Relaxed point defects in GaAuO2 (I-4m2)

Each is one defect in a periodic cell, named by the atoms that it adds and removes. Nearby atoms may have rearranged, and its site needn't be the most stable one. Unless it was free, the lattice is the bulk crystal's, which may come from another functional.

One Ga vacancy (Au15Ga14O30), relaxed in r2SCAN:
59
Lattice="7.7687 1.5537 6.0743 9.3224 -6.2149 0 1.5537 7.7687 -6.0743" pbc="T T T"
O 8.022 3.17 -5.069
O 4.672 6.322 -5.068
O 1.545 6.112 -4.908
Au 7.802 0.013 -3.053
Au 7.842 6.277 -3.053
Au 10.888 -0.187 -2.971
Au 11.095 3.075 -3.034
Au 4.702 3.186 -3.035
Au 7.901 3.152 -3.043
Au 4.655 6.302 -3.027
O 10.811 -3.279 -1.075
O 8.024 -3.246 -1.045
O 7.699 -0.063 -1.016
O 4.492 0.033 -0.983
O 14.005 0.071 -0.98
O 7.791 3.131 -1.01
O 10.997 3.147 -0.981
O 4.602 3.2 -0.996
O 14.159 3.173 -0.967
O 7.864 6.28 -1.014
O 10.859 -0.061 -0.928
O 11.022 6.308 -0.948
Ga 9.369 -4.612 -0.552
Ga 6.093 0.023 -0.052
Ga 9.392 3.078 -0.051
Ga 12.295 -3.076 -0.007
Ga 6.514 -3.047 -0.014
Ga 9.26 -0.163 0.046
Ga 12.431 0.04 0.026
Ga 2.843 0.109 0.03
Ga 6.192 3.158 -0.045
Ga 12.575 3.175 0.007
Ga 15.805 3.179 -0.021
Ga 6.291 6.291 -0.032
Ga 9.436 6.298 0.041
Ga 12.609 6.322 0.007
O 9.348 1.515 0.922
O 6.234 1.587 0.934
O 9.418 4.634 0.94
O 6.203 -1.516 0.977
O 12.431 -1.528 1.011
O 3.283 1.624 1.02
O 12.503 1.611 1.008
O 15.61 1.628 0.969
O 6.245 4.723 0.955
O 12.609 4.743 0.997
O 9.856 -4.897 1.145
O 9.207 -1.569 1.14
Au 15.633 -1.552 3.007
Au 6.26 1.644 2.984
Au 9.324 1.618 2.96
Au 9.387 4.612 2.987
Au 12.557 -4.588 3.058
Au 12.517 -1.522 3.06
Au 9.366 -1.433 3.079
Au 12.379 1.602 3.057
O 15.735 -4.404 4.992
O 9.187 1.795 4.954
O 12.639 -1.489 5.104
